Relaxed structures from a DFT study of a Si dangling bond (backed by three Si, a centre of the Pb family) near the interface of Si2N2O on Si(001)

They can include metastable forms and reference structures, such as a clean host or a free molecule. Learned potentials proposed many of the starting structures, and made any amorphous part.

A reaction's end (H10N50O25Si161), relaxed in r2SCAN:
246
Lattice="11.5491 0 0 0 11.5491 0 -0.0578 0.2343 28.0609" pbc="T T T"
O 7.351 7.481 0.112
N 11.325 0.225 0.171
N 3.501 3.33 0.36
Si 9.492 3.907 0.722
Si 6.535 11.481 0.675
Si 1.38 0.33 0.895
Si 5.1 3.697 0.924
Si 5.886 7.631 0.872
Si 1.365 7.767 0.908
Si 9.699 0.094 0.987
Si 10.478 7.806 0.992
Si 2.075 4.02 1.142
Si 1.898 9.807 2.04
Si 5.814 1.809 2.107
Si 9.622 5.869 2.078
Si 5.959 9.644 2.103
Si 5.582 5.708 2.188
Si 9.525 2.059 2.252
Si 9.756 9.672 2.253
Si 1.67 2.084 2.413
Si 1.922 5.979 2.365
Si 7.643 5.814 3.445
Si 3.896 9.758 3.381
Si 3.807 1.917 3.485
Si 7.623 1.989 3.592
Si 11.472 5.776 3.597
Si 7.785 9.617 3.571
Si 0.092 9.748 3.617
Si 11.359 2.042 3.743
Si 3.824 5.929 3.691
Si 3.828 0.046 4.886
Si 3.832 3.881 4.869
Si 7.67 3.938 4.896
Si 7.681 7.703 4.913
Si 11.533 7.766 4.917
Si 3.865 7.897 4.916
Si 7.697 11.581 4.911
Si 11.511 0.076 5.013
Si 11.475 3.948 5.048
Si 5.742 3.939 6.248
Si 1.925 0.074 6.295
Si 5.756 0.062 6.256
Si 1.927 3.897 6.27
Si 9.54 3.938 6.336
Si 1.923 7.787 6.272
Si 5.768 7.804 6.3
Si 9.603 7.751 6.297
Si 9.577 11.597 6.335
Si 5.761 2.012 7.608
Si 1.939 5.829 7.611
Si 5.734 5.844 7.637
Si 1.921 2 7.651
Si 9.58 1.998 7.665
Si 9.586 5.842 7.69
Si 1.898 9.701 7.656
Si 5.762 9.726 7.664
Si 9.576 9.677 7.685
Si 3.847 2.028 8.992
Si 7.656 2.01 9.013
Si 11.529 2.004 8.995
Si 0.011 5.804 8.982
Si 3.822 5.822 9.013
Si 7.649 5.837 9.028
Si -0.02 9.694 9.02
Si 3.829 9.718 9.02
Si 7.657 9.724 9.055
Si 0.005 7.726 10.322
Si 3.825 7.758 10.332
Si -0.017 0.098 10.362
Si 3.837 0.132 10.363
Si 7.66 0.123 10.407
Si -0.004 3.903 10.397
Si 3.818 3.909 10.415
Si 7.662 3.906 10.413
Si 7.644 7.768 10.36
Si 9.614 7.733 11.636
Si 9.615 0.112 11.726
Si 1.914 0.171 11.72
Si 5.72 7.731 11.71
Si 1.918 7.764 11.694
Si 5.727 0.135 11.771
Si 1.895 3.904 11.814
Si 5.734 3.888 11.791
Si 9.613 3.899 11.762
Si 9.627 9.661 12.946
Si 5.696 9.684 12.985
Si 1.908 9.75 12.951
Si 5.747 5.821 13.117
Si 1.923 5.877 13.116
Si 9.576 5.864 13.059
Si 9.658 1.988 13.177
Si 1.891 2.003 13.26
Si 5.721 2.017 13.254
Si 7.668 9.553 14.202
Si 3.774 9.705 14.338
Si 0.003 9.835 14.276
Si 11.494 5.997 14.39
Si 7.734 1.949 14.526
Si 3.852 5.806 14.512
Si 7.679 5.784 14.47
Si -0.031 2.048 14.689
Si 3.79 1.992 14.708
Si 7.66 11.379 15.591
Si 3.78 7.811 15.719
Si 7.598 7.76 15.729
Si -0.016 8.007 15.661
Si 7.822 3.897 15.905
Si 0.002 4.196 15.851
Si 3.798 11.449 15.911
Si 11.44 11.505 15.938
Si 3.809 4.007 16.089
Si 9.559 8.244 16.892
Si 5.848 10.699 16.894
Si 1.857 7.873 17.079
Si 5.652 8.182 17.062
Si 5.899 3.675 17.229
Si 9.368 11.141 17.163
Si 9.737 4.433 17.322
Si 1.801 4.648 17.327
Si 1.825 11.113 17.256
O 9.287 1.028 18.003
N 1.696 6.308 18.025
N 1.905 9.453 17.979
N 9.107 9.61 18.043
N 6.089 2.2 18.266
H 10.068 3.374 18.299
Si 9.771 6.604 18.443
O 5.315 7.271 18.431
O 1.489 3.513 18.494
N 1.927 0.666 18.604
N 6.307 4.699 18.628
Si 6.159 0.5 18.725
N 8.257 7.18 19.061
Si 1.72 2.21 19.421
Si 5.497 5.981 19.423
Si 8.849 1.467 19.491
Si 6.64 3.27 19.512
Si 8.301 8.868 19.465
N 11.032 7.077 19.614
N 4.858 11.22 19.602
Si 3.317 0.351 19.707
Si 1.117 6.566 19.675
Si 1.662 9.462 19.684
N 7.501 0.478 19.875
H 7.904 6.69 19.877
O 6.813 9.391 19.925
N 3.366 2.058 19.964
N 8.236 3.021 19.986
N 4.1 5.143 19.997
O 0.088 9.675 20.041
N 2.111 7.916 20.338
O 10.12 1.165 20.449
N 2.528 10.634 20.604
Si 4.109 3.418 20.663
Si 10.848 8.416 20.712
Si 5.509 10.012 20.743
O 5.7 3.124 20.846
N 1.325 5.324 20.784
O 6.274 6.472 20.828
N 0.796 2.494 20.939
N 9.23 8.809 20.927
Si 2.988 5.478 21.243
H 9.578 5.842 21.302
N 4.731 8.587 21.43
Si 7.493 0.326 21.593
Si 10.84 2.06 21.601
Si 8.415 3.251 21.708
H 8.972 6.085 21.651
O 10.028 3.479 21.812
Si 1.328 3.908 21.785
Si 3.079 8.13 21.807
N 3.045 3.882 21.873
N 6.024 11.129 21.988
Si 5.91 7.448 22.105
H 7.634 4.381 22.183
O -0.036 8.176 22.181
Si 2.421 10.781 22.278
N 8.713 10.97 22.341
N 8.028 1.752 22.501
N 3.053 6.583 22.52
Si 8.689 9.289 22.476
N 7.179 8.461 22.743
O 3.61 11.733 22.723
O 1.072 11.422 22.84
N 2.592 9.261 22.984
Si 5.132 0.322 23.218
N 10.748 1.411 23.222
Si 9.132 0.704 23.416
N 5.166 2.034 23.383
H 6.045 2.533 23.426
N 0.799 4.263 23.44
N 5.382 6.385 23.468
H 6.817 8.77 23.647
Si 11.1 8.072 23.748
Si 0.809 1.078 23.895
O 7.947 6.061 23.885
N 9.736 9.125 23.913
N 2.195 2.121 23.961
Si 3.773 5.972 23.993
N 10.531 6.503 23.969
Si 3.87 2.603 24.302
N 3.491 4.311 24.44
Si 11.314 5.1 24.436
Si 6.521 5.961 24.62
Si 2.2 9.361 24.641
Si 1.885 3.674 24.669
Si 9.208 5.938 24.846
N 0.884 8.218 24.843
N 5.402 11.351 24.814
H 1.792 10.7 24.947
N 8.515 11.556 24.911
N 9.871 4.347 25.025
H 5.227 10.402 25.116
O 6.543 4.457 25.227
Si 9.204 10.026 25.283
N 3.21 6.783 25.413
O 0.565 0.707 25.458
O 3.462 9.296 25.734
O 6.426 7.101 25.788
N 0.67 5.534 25.884
Si 1.512 6.985 25.877
N 4.123 2.071 25.97
Si 5.411 0.965 26.072
N 6.857 1.946 26.147
O 8.075 9.178 26.106
N 9.788 1.73 26.326
N 1.627 3.237 26.338
O 8.908 6.67 26.266
O 10.411 10.481 26.286
Si 8.251 0.972 26.372
Si 10.974 0.47 26.547
Si 9.759 3.424 26.452
Si 6.871 3.614 26.601
Si 7.693 7.697 26.615
Si 3.552 7.946 26.651
Si 2.938 2.43 27.146
Si 0.794 4.417 27.263
N 8.365 3.873 27.369
N 1.989 7.677 27.392
O 5.442 11.647 27.461
O 5.78 4.233 27.581
H 10.019 8.186 27.641
N 10.785 3.975 27.701
O 4.713 8.029 27.737
O 2.404 1.01 27.791
N 8.137 0.28 28.008

A reaction's end (H10N50O25Si161), relaxed in r2SCAN:
246
Lattice="11.5491 0 0 0 11.5491 0 -0.0578 0.2343 28.0609" pbc="T T T"
O 7.37 7.47 0.108
N 11.325 0.255 0.176
N 3.499 3.339 0.362
Si 9.493 3.933 0.716
Si 6.537 11.496 0.677
Si 1.382 0.343 0.893
Si 5.098 3.707 0.925
Si 5.906 7.626 0.872
Si 1.371 7.769 0.916
Si 9.7 0.11 0.99
Si 10.483 7.808 0.99
Si 2.073 4.029 1.141
Si 1.897 9.811 2.036
Si 5.812 1.813 2.103
Si 9.62 5.875 2.082
Si 5.965 9.644 2.092
Si 9.524 2.074 2.244
Si 5.586 5.707 2.192
Si 9.755 9.675 2.242
Si 1.671 2.09 2.412
Si 1.92 5.979 2.372
Si 7.643 5.801 3.448
Si 3.897 9.747 3.369
Si 3.805 1.909 3.48
Si 7.623 1.983 3.586
Si 11.469 5.761 3.595
Si 7.786 9.607 3.563
Si 0.088 9.738 3.609
Si 11.355 2.034 3.736
Si 3.824 5.916 3.692
Si 3.829 3.866 4.866
Si 7.666 3.922 4.897
Si 7.677 7.69 4.904
Si 11.524 7.75 4.905
Si 3.86 7.885 4.907
Si 3.823 11.581 4.874
Si 7.694 11.569 4.9
Si 11.501 0.064 5.001
Si 11.469 3.932 5.047
Si 5.736 3.913 6.247
Si 5.752 11.587 6.243
Si 1.922 3.869 6.265
Si 9.535 3.912 6.335
Si 9.596 7.725 6.288
Si 1.913 7.758 6.253
Si 5.762 7.778 6.287
Si 1.916 11.598 6.278
Si 9.57 11.573 6.326
Si 1.912 1.966 7.642
Si 5.751 1.979 7.601
Si 1.929 5.802 7.599
Si 5.725 5.818 7.628
Si 1.879 9.669 7.627
Si 5.753 9.696 7.645
Si 9.57 1.967 7.661
Si 9.577 5.816 7.683
Si 9.564 9.649 7.671
Si 3.836 1.974 8.984
Si 7.644 1.97 9.008
Si 11.52 1.963 8.988
Si 0.002 5.767 8.971
Si 3.81 5.784 9
Si 7.638 5.804 9.018
Si 3.807 9.669 8.979
Si 7.645 9.685 9.039
Si 11.518 9.653 9
Si -0.007 7.688 10.308
Si 3.804 7.725 10.309
Si 7.628 7.732 10.349
Si 3.813 11.604 10.335
Si 11.52 11.596 10.347
Si -0.017 3.863 10.385
Si 3.801 3.862 10.392
Si 7.645 3.868 10.4
Si 7.643 11.624 10.396
Si 9.602 7.689 11.621
Si 9.597 3.852 11.747
Si 1.904 7.718 11.681
Si 5.693 7.695 11.686
Si 1.901 11.645 11.705
Si 5.694 11.592 11.74
Si 9.603 11.598 11.708
Si 1.885 3.849 11.797
Si 5.71 3.836 11.768
Si 9.617 9.604 12.945
Si 9.556 5.819 13.042
Si 5.7 9.615 13.01
Si 1.889 9.686 12.963
Si 9.639 1.926 13.143
Si 1.911 5.825 13.092
Si 5.692 5.785 13.074
Si 1.883 1.933 13.226
Si 5.657 1.928 13.182
Si 7.686 9.447 14.237
Si -0.02 9.746 14.296
Si 3.763 9.656 14.344
Si 7.66 1.797 14.403
Si 7.617 5.739 14.407
Si 11.488 5.941 14.365
Si 3.822 5.774 14.509
Si 11.516 1.96 14.641
Si 3.766 1.948 14.694
Si 7.669 11.3 15.587
Si 7.66 3.74 15.686
Si 3.761 7.772 15.736
Si 11.498 7.916 15.696
Si -0.024 4.092 15.781
Si 7.626 7.649 15.787
Si 3.798 11.412 15.905
Si 11.446 11.444 15.928
Si 3.744 3.977 16.087
Si 9.497 4.675 16.786
Si 5.852 10.657 16.888
Si 9.574 8.07 17.039
Si 1.834 7.856 17.099
Si 5.655 8.145 17.055
Si 5.857 3.65 17.195
Si 9.389 11.082 17.16
Si 1.719 4.646 17.348
Si 1.832 11.098 17.262
H 10.036 3.25 17.74
O 9.33 0.982 18.006
N 1.9 9.445 17.992
N 1.644 6.304 18.06
N 9.127 9.563 18.06
N 6.098 2.18 18.23
H 9.551 3.638 18.255
O 5.325 7.269 18.443
O 1.413 3.492 18.497
N 1.942 0.66 18.608
N 6.316 4.687 18.58
Si 6.175 0.486 18.701
Si 9.781 6.546 18.778
N 8.249 7.209 19.225
Si 1.726 2.207 19.427
H 9.861 5.19 19.386
Si 5.517 5.969 19.412
Si 8.873 1.418 19.49
Si 6.667 3.257 19.457
Si 8.321 8.905 19.518
N 4.879 11.232 19.586
Si 3.345 0.37 19.704
Si 1.125 6.632 19.732
N 11.103 7.265 19.721
Si 1.698 9.506 19.704
N 7.508 0.476 19.874
N 3.384 2.08 19.941
N 8.285 3.009 19.904
N 4.116 5.138 19.981
O 6.827 9.421 19.961
H 7.852 6.784 20.059
O 0.152 9.835 20.101
N 2.147 7.963 20.363
O 10.147 1.164 20.455
N 2.592 10.66 20.63
Si 4.138 3.431 20.651
O 5.738 3.124 20.804
N 1.347 5.343 20.787
O 6.249 6.459 20.843
Si 10.906 8.588 20.779
Si 5.513 10.04 20.755
N 0.826 2.497 20.952
N 9.273 8.923 20.968
Si 3.014 5.491 21.236
N 4.751 8.613 21.443
Si 7.482 0.374 21.6
Si 10.861 2.077 21.598
Si 8.455 3.299 21.632
O 10.063 3.512 21.76
Si 1.354 3.925 21.785
Si 3.105 8.161 21.829
N 3.074 3.895 21.868
H 7.719 4.492 22.024
N 6.011 11.177 21.987
Si 5.918 7.465 22.108
O 0.017 8.357 22.25
Si 2.441 10.809 22.301
N 8.683 11.027 22.38
N 8.039 1.824 22.468
N 3.073 6.601 22.514
Si 8.684 9.343 22.51
N 7.189 8.48 22.749
O 3.606 0.231 22.766
O 1.077 11.444 22.846
N 2.632 9.291 23.016
Si 5.135 0.361 23.232
N 10.751 1.451 23.224
Si 9.124 0.77 23.424
N 5.174 2.074 23.388
H 6.051 2.574 23.437
N 0.812 4.292 23.43
N 5.391 6.41 23.472
H 6.838 8.742 23.672
Si 11.106 8.146 23.785
Si 0.812 1.106 23.897
O 7.953 6.071 23.856
N 10.551 6.553 23.925
N 2.193 2.154 23.965
Si 3.783 5.997 23.993
N 9.715 9.167 23.953
Si 3.87 2.632 24.304
N 3.493 4.341 24.447
Si 11.33 5.147 24.411
Si 6.536 5.987 24.613
Si 1.885 3.708 24.674
Si 2.221 9.402 24.669
Si 9.224 5.989 24.807
N 5.424 11.385 24.822
N 0.886 8.276 24.885
N 8.512 11.62 24.924
N 9.885 4.399 25.005
H 1.831 10.751 24.955
H 5.266 10.432 25.119
O 6.544 4.489 25.228
Si 9.183 10.084 25.307
N 3.216 6.824 25.402
O 0.557 0.733 25.457
O 6.449 7.137 25.771
O 3.467 9.331 25.779
N 0.686 5.562 25.864
Si 1.522 7.017 25.881
N 4.12 2.092 25.97
Si 5.414 0.995 26.081
O 8.053 9.237 26.135
N 6.853 1.986 26.165
O 8.935 6.738 26.221
N 9.791 1.784 26.336
N 1.626 3.262 26.339
O 10.392 10.53 26.308
Si 8.254 1.024 26.388
Si 9.761 3.482 26.436
Si 10.97 0.515 26.553
Si 6.869 3.654 26.605
Si 7.707 7.735 26.608
Si 3.564 7.961 26.663
Si 2.934 2.446 27.145
Si 0.799 4.45 27.257
N 8.368 3.928 27.357
N 2.007 7.673 27.408
O 5.442 11.67 27.464
O 5.776 4.266 27.585
H 10.031 8.182 27.637
N 10.785 4.03 27.69
O 4.735 8.018 27.736
O 2.401 1.024 27.784
N 8.139 0.311 28.012

A reaction's end (H10N50O25Si161), relaxed in r2SCAN:
246
Lattice="11.5491 0 0 0 11.5491 0 -0.0578 0.2343 28.0609" pbc="T T T"
O 7.357 7.467 0.108
N 11.325 0.228 0.178
N 3.5 3.336 0.362
Si 9.491 3.91 0.718
Si 6.536 11.483 0.68
Si 1.381 0.333 0.899
Si 5.101 3.7 0.923
Si 5.892 7.627 0.868
Si 1.365 7.768 0.909
Si 9.699 0.097 0.992
Si 10.478 7.807 0.99
Si 2.073 4.025 1.142
Si 1.899 9.808 2.038
Si 5.815 1.811 2.106
Si 9.622 5.87 2.076
Si 5.963 9.641 2.1
Si 5.585 5.709 2.188
Si 9.525 2.065 2.25
Si 9.757 9.672 2.251
Si 1.671 2.089 2.413
Si 1.921 5.982 2.366
Si 7.646 5.814 3.443
Si 3.899 9.758 3.376
Si 3.807 1.92 3.483
Si 7.625 1.991 3.59
Si 11.472 5.776 3.595
Si 7.787 9.618 3.568
Si 0.093 9.748 3.614
Si 11.358 2.046 3.741
Si 3.826 5.93 3.69
Si 3.83 0.047 4.88
Si 3.834 3.883 4.867
Si 7.673 3.94 4.894
Si 7.685 7.704 4.908
Si 11.533 7.767 4.912
Si 3.867 7.898 4.913
Si 7.7 11.583 4.906
Si 11.511 0.078 5.007
Si 11.475 3.95 5.047
Si 5.759 0.064 6.25
Si 5.745 3.94 6.245
Si 1.925 0.076 6.287
Si 1.928 3.899 6.267
Si 9.542 3.939 6.335
Si 1.923 7.789 6.265
Si 5.773 7.805 6.292
Si 9.605 7.752 6.294
Si 9.579 11.598 6.331
Si 1.922 2 7.644
Si 5.765 2.012 7.602
Si 1.939 5.833 7.605
Si 5.74 5.846 7.629
Si 1.896 9.703 7.646
Si 9.582 1.998 7.663
Si 9.589 5.844 7.687
Si 5.767 9.726 7.654
Si 9.578 9.678 7.68
Si -0.017 2.004 8.992
Si 3.849 2.026 8.982
Si 7.659 2.01 9.01
Si 0.013 5.807 8.979
Si 3.827 5.828 9
Si 7.652 5.839 9.024
Si -0.018 9.696 9.015
Si 3.83 9.717 9
Si 7.66 9.725 9.049
Si 3.841 0.123 10.345
Si 0.007 7.729 10.319
Si 3.828 7.764 10.318
Si -0.015 0.098 10.359
Si 7.664 0.122 10.404
Si -0.001 3.904 10.393
Si 3.822 3.915 10.394
Si 7.666 3.907 10.407
Si 7.646 7.769 10.355
Si 9.615 7.736 11.633
Si 9.618 0.113 11.727
Si 1.925 0.159 11.706
Si 5.718 7.741 11.698
Si 1.925 7.762 11.685
Si 5.724 0.127 11.757
Si 1.907 3.908 11.797
Si 5.731 3.893 11.774
Si 9.617 3.897 11.76
Si 1.919 9.742 12.946
Si 9.63 9.662 12.947
Si 5.703 9.686 12.989
Si 5.731 5.829 13.094
Si 1.928 5.876 13.106
Si 9.576 5.866 13.052
Si 1.923 2 13.226
Si 5.708 2.016 13.224
Si 9.665 1.988 13.179
Si 7.675 9.572 14.214
Si 3.78 9.703 14.341
Si 0.013 9.812 14.269
Si 7.656 5.813 14.437
Si 11.5 5.994 14.379
Si 7.701 1.967 14.5
Si 3.851 5.803 14.511
Si 0.028 2.031 14.657
Si 3.799 1.989 14.701
Si 7.666 11.399 15.608
Si 3.78 7.806 15.721
Si 7.595 7.764 15.723
Si -0.016 7.991 15.664
Si 0.017 4.192 15.833
H 9.596 2.119 15.885
Si 7.774 3.943 15.866
Si 3.808 11.448 15.912
Si 11.469 11.478 15.922
Si 3.804 4.002 16.091
H 9.749 2.021 16.606
Si 9.557 8.198 16.902
Si 5.856 10.696 16.902
Si 1.858 7.867 17.084
Si 5.652 8.178 17.064
Si 5.893 3.676 17.235
Si 9.385 11.081 17.18
Si 9.717 4.45 17.28
Si 1.794 4.646 17.329
Si 1.837 11.104 17.256
N 1.691 6.305 18.033
N 1.912 9.445 17.983
N 9.101 9.56 18.05
O 9.341 0.902 18.112
H 9.991 3.344 18.227
N 6.106 2.192 18.261
O 5.327 7.262 18.432
O 1.479 3.506 18.493
Si 9.774 6.573 18.468
N 1.928 0.661 18.604
N 6.322 4.69 18.635
Si 6.156 0.495 18.738
N 8.264 7.141 19.1
Si 1.722 2.207 19.422
Si 5.511 5.975 19.429
Si 8.855 1.427 19.547
Si 6.659 3.257 19.511
Si 8.297 8.835 19.484
N 11.022 7.043 19.649
N 4.854 11.212 19.613
Si 3.312 0.344 19.713
Si 1.118 6.556 19.686
Si 1.654 9.455 19.686
N 7.48 0.477 19.909
H 7.926 6.657 19.927
O 6.814 9.38 19.933
N 3.37 2.054 19.961
N 8.256 3.002 19.988
N 4.115 5.135 20
O 0.074 9.654 20.025
N 2.106 7.912 20.344
O 10.121 1.151 20.514
N 2.511 10.632 20.609
Si 4.123 3.409 20.664
Si 10.845 8.401 20.724
O 5.715 3.11 20.843
N 1.344 5.311 20.785
O 6.275 6.472 20.838
Si 5.51 10.006 20.753
N 0.804 2.49 20.947
N 9.226 8.789 20.949
Si 3.004 5.47 21.246
N 4.726 8.583 21.435
Si 7.477 0.332 21.624
Si 10.852 2.073 21.629
Si 8.431 3.261 21.706
O 10.041 3.497 21.82
Si 1.345 3.902 21.789
Si 3.074 8.127 21.812
N 3.063 3.875 21.879
N 6.014 11.12 22.007
H 7.683 4.435 22.133
Si 5.908 7.448 22.113
O -0.023 8.198 22.19
Si 2.409 10.778 22.283
N 8.706 10.976 22.357
N 8.029 1.769 22.517
N 3.053 6.579 22.522
Si 8.682 9.291 22.492
O 3.597 11.734 22.722
N 7.165 8.476 22.753
O 1.062 11.42 22.853
N 2.59 9.259 22.99
Si 5.116 0.316 23.229
N 10.751 1.426 23.249
Si 9.134 0.714 23.429
N 5.164 2.029 23.389
H 6.048 2.518 23.435
N 0.808 4.259 23.439
N 5.379 6.383 23.47
H 6.773 8.827 23.628
Si 11.098 8.073 23.751
Si 0.812 1.078 23.911
O 7.944 6.058 23.868
N 10.53 6.496 23.937
N 9.732 9.122 23.924
N 2.197 2.12 23.97
Si 3.773 5.971 23.996
Si 3.872 2.604 24.309
N 3.493 4.312 24.447
Si 11.315 5.098 24.424
Si 6.524 5.96 24.616
Si 2.196 9.359 24.647
Si 1.887 3.675 24.676
Si 9.208 5.939 24.824
N 0.878 8.217 24.85
N 5.388 11.348 24.825
N 8.513 11.559 24.92
N 9.871 4.348 25.016
H 1.788 10.697 24.953
H 5.205 10.402 25.132
O 6.546 4.457 25.224
Si 9.203 10.029 25.292
N 3.207 6.783 25.413
O 0.573 0.707 25.474
O 3.458 9.295 25.74
O 6.433 7.099 25.784
N 0.666 5.533 25.875
Si 1.51 6.983 25.878
N 4.125 2.075 25.978
Si 5.408 0.966 26.079
O 8.073 9.183 26.118
N 6.855 1.946 26.151
O 8.917 6.678 26.244
N 9.789 1.734 26.33
N 1.628 3.24 26.342
O 10.411 10.485 26.293
Si 8.251 0.976 26.379
Si 9.758 3.429 26.446
Si 10.974 0.473 26.555
Si 6.869 3.616 26.6
Si 7.699 7.695 26.61
Si 3.551 7.942 26.654
Si 2.938 2.434 27.151
Si 0.792 4.422 27.261
N 8.364 3.879 27.364
N 1.989 7.671 27.395
O 5.441 11.648 27.467
O 5.778 4.237 27.579
H 10.02 8.184 27.638
N 10.783 3.981 27.696
O 4.717 8.024 27.734
O 2.406 1.013 27.795
N 8.137 0.284 28.013

A reaction's end (H10N50O25Si161), relaxed in r2SCAN:
246
Lattice="11.5491 0 0 0 11.5491 0 -0.0578 0.2343 28.0609" pbc="T T T"
O 7.359 7.467 0.11
N 11.326 0.226 0.176
N 3.503 3.334 0.362
Si 9.493 3.907 0.719
Si 6.537 11.48 0.677
Si 1.382 0.332 0.898
Si 5.103 3.699 0.922
Si 5.893 7.627 0.868
Si 1.365 7.768 0.908
Si 9.7 0.095 0.99
Si 10.478 7.806 0.991
Si 2.076 4.023 1.143
Si 1.898 9.808 2.04
Si 5.814 1.809 2.105
Si 9.621 5.869 2.076
Si 5.962 9.641 2.1
Si 5.584 5.708 2.187
Si 9.523 2.062 2.251
Si 9.756 9.671 2.253
Si 1.67 2.088 2.414
Si 1.92 5.982 2.366
Si 7.643 5.815 3.444
Si 3.897 9.757 3.377
Si 3.806 1.919 3.483
Si 7.622 1.99 3.591
Si 11.47 5.777 3.596
Si 7.785 9.618 3.571
Si 0.091 9.748 3.616
Si 11.356 2.045 3.741
Si 3.824 5.93 3.69
Si 3.826 0.047 4.881
Si 3.83 3.883 4.867
Si 7.668 3.94 4.895
Si 7.679 7.704 4.912
Si 11.529 7.766 4.915
Si 3.864 7.898 4.913
Si 7.695 11.583 4.909
Si 11.507 0.078 5.008
Si 11.471 3.95 5.047
Si 5.739 3.941 6.247
Si 1.921 0.077 6.288
Si 5.754 0.065 6.252
Si 1.924 3.899 6.267
Si 9.537 3.94 6.336
Si 1.92 7.788 6.268
Si 5.765 7.805 6.297
Si 9.601 7.752 6.296
Si 9.574 11.599 6.332
Si 1.916 2.001 7.646
Si 5.757 2.014 7.605
Si 1.934 5.831 7.608
Si 5.73 5.846 7.635
Si 1.891 9.704 7.646
Si 9.576 1.999 7.664
Si 9.582 5.844 7.689
Si 5.757 9.729 7.659
Si 9.571 9.68 7.681
Si 3.841 2.028 8.987
Si 7.651 2.011 9.011
Si 11.525 2.006 8.992
Si 0.007 5.806 8.98
Si 3.816 5.824 9.01
Si 7.644 5.84 9.025
Si 3.82 9.723 9.008
Si 7.652 9.727 9.05
Si 11.525 9.697 9.015
Si 0 7.73 10.318
Si 3.814 7.767 10.32
Si 3.828 0.131 10.356
Si 7.654 0.124 10.404
Si 11.527 0.099 10.359
Si -0.01 3.905 10.394
Si 3.809 3.91 10.409
Si 7.654 3.908 10.409
Si 7.637 7.772 10.355
Si 9.609 7.739 11.63
Si 9.609 0.112 11.722
Si 1.908 0.171 11.718
Si 5.705 7.744 11.695
Si 1.913 7.768 11.69
Si 5.716 0.133 11.763
Si 1.889 3.905 11.812
Si 5.723 3.889 11.784
Si 9.606 3.901 11.757
Si 9.622 9.664 12.946
Si 9.568 5.87 13.049
Si 5.69 9.687 12.986
Si 1.904 9.751 12.952
Si 5.719 5.835 13.09
Si 1.916 5.88 13.11
Si 5.706 2.014 13.242
Si 9.649 1.988 13.172
Si 1.884 2.002 13.259
Si 7.665 9.561 14.205
Si 3.769 9.706 14.341
Si -0.001 9.833 14.277
Si 7.646 5.809 14.427
Si 11.488 5.998 14.381
Si 7.717 1.946 14.507
Si 3.842 5.807 14.511
Si 3.783 1.992 14.707
Si 11.509 2.045 14.686
Si 7.658 11.385 15.598
Si 3.773 7.81 15.722
Si 7.592 7.761 15.724
Si -0.021 8.002 15.662
Si 7.768 3.921 15.834
Si -0.012 4.195 15.839
Si 3.795 11.45 15.914
Si 11.436 11.5 15.94
Si 3.799 4.006 16.092
Si 9.554 8.232 16.897
Si 5.846 10.701 16.899
Si 1.851 7.87 17.084
Si 5.649 8.184 17.062
Si 5.896 3.678 17.227
Si 9.662 4.448 17.223
Si 9.368 11.126 17.172
Si 1.785 4.644 17.327
Si 1.823 11.113 17.261
O 9.307 0.999 18.029
N 1.689 6.303 18.031
N 1.902 9.451 17.982
N 9.101 9.594 18.049
H 9.864 3.282 18.092
N 6.111 2.202 18.262
Si 9.768 6.588 18.442
O 5.325 7.271 18.431
O 1.484 3.502 18.495
N 1.93 0.664 18.61
N 6.326 4.699 18.623
Si 6.167 0.503 18.731
N 8.263 7.157 19.086
Si 1.726 2.207 19.432
Si 5.515 5.981 19.423
Si 8.863 1.463 19.507
Si 6.664 3.272 19.507
H 11 4.241 19.484
Si 8.303 8.85 19.477
N 11.027 7.061 19.626
N 4.865 11.221 19.609
Si 3.322 0.348 19.712
Si 1.121 6.561 19.687
Si 1.658 9.461 19.687
N 7.506 0.484 19.887
H 7.926 6.673 19.913
O 6.82 9.389 19.93
N 3.376 2.058 19.965
N 8.259 3.023 19.997
H 10.578 4.493 20.031
N 4.122 5.139 19.998
O 0.082 9.668 20.038
N 2.111 7.917 20.341
O 10.134 1.18 20.472
N 2.527 10.633 20.606
Si 4.13 3.415 20.662
Si 10.85 8.406 20.716
Si 5.515 10.01 20.749
O 5.722 3.119 20.84
N 1.361 5.324 20.796
O 6.282 6.475 20.833
N 9.23 8.786 20.942
N 0.813 2.493 20.962
Si 3.018 5.477 21.249
N 4.734 8.587 21.433
Si 7.496 0.327 21.602
Si 10.852 2.067 21.63
Si 8.418 3.25 21.723
Si 1.36 3.907 21.797
Si 3.082 8.131 21.81
O 10.025 3.476 21.879
N 3.076 3.881 21.882
N 6.03 11.125 21.995
Si 5.915 7.449 22.111
H 7.669 4.42 22.158
O -0.023 8.187 22.183
Si 2.425 10.78 22.28
N 8.721 10.97 22.343
N 8.027 1.753 22.515
N 3.065 6.585 22.525
Si 8.69 9.287 22.486
O 3.615 11.736 22.716
N 7.173 8.473 22.751
O 1.079 11.422 22.849
N 2.598 9.261 22.988
Si 5.134 0.321 23.221
N 10.755 1.403 23.242
Si 9.137 0.701 23.425
N 5.174 2.033 23.388
H 6.055 2.526 23.437
N 0.817 4.262 23.444
N 5.388 6.383 23.47
H 6.789 8.815 23.634
Si 11.104 8.068 23.746
Si 0.82 1.074 23.908
O 7.951 6.057 23.87
N 10.535 6.492 23.94
N 9.739 9.118 23.92
N 2.204 2.12 23.968
Si 3.781 5.972 23.998
Si 3.879 2.603 24.307
N 3.501 4.312 24.449
Si 11.322 5.097 24.43
Si 6.531 5.958 24.616
Si 2.199 9.358 24.643
Si 1.895 3.674 24.678
Si 9.214 5.935 24.828
N 0.885 8.213 24.844
N 5.399 11.348 24.818
N 8.516 11.55 24.916
N 9.878 4.345 25.02
H 1.786 10.693 24.954
H 5.215 10.401 25.12
O 6.552 4.454 25.223
Si 9.209 10.022 25.289
N 3.213 6.782 25.416
O 0.579 0.709 25.473
O 3.462 9.295 25.736
O 6.438 7.096 25.787
N 0.668 5.535 25.883
Si 1.514 6.983 25.879
N 4.128 2.071 25.977
Si 5.413 0.963 26.075
N 6.859 1.943 26.148
O 8.082 9.177 26.116
O 8.922 6.673 26.249
N 9.791 1.729 26.325
N 1.632 3.24 26.343
O 10.418 10.482 26.287
Si 8.254 0.97 26.374
Si 9.762 3.424 26.448
Si 10.978 0.47 26.551
Si 6.874 3.612 26.599
Si 7.704 7.691 26.613
Si 3.554 7.945 26.653
Si 2.942 2.432 27.151
Si 0.794 4.42 27.263
N 8.368 3.874 27.364
N 1.992 7.676 27.394
O 5.444 11.644 27.463
O 5.782 4.232 27.578
H 10.019 8.186 27.64
N 10.787 3.974 27.7
O 4.72 8.027 27.733
O 2.408 1.012 27.796
N 8.139 0.28 28.01
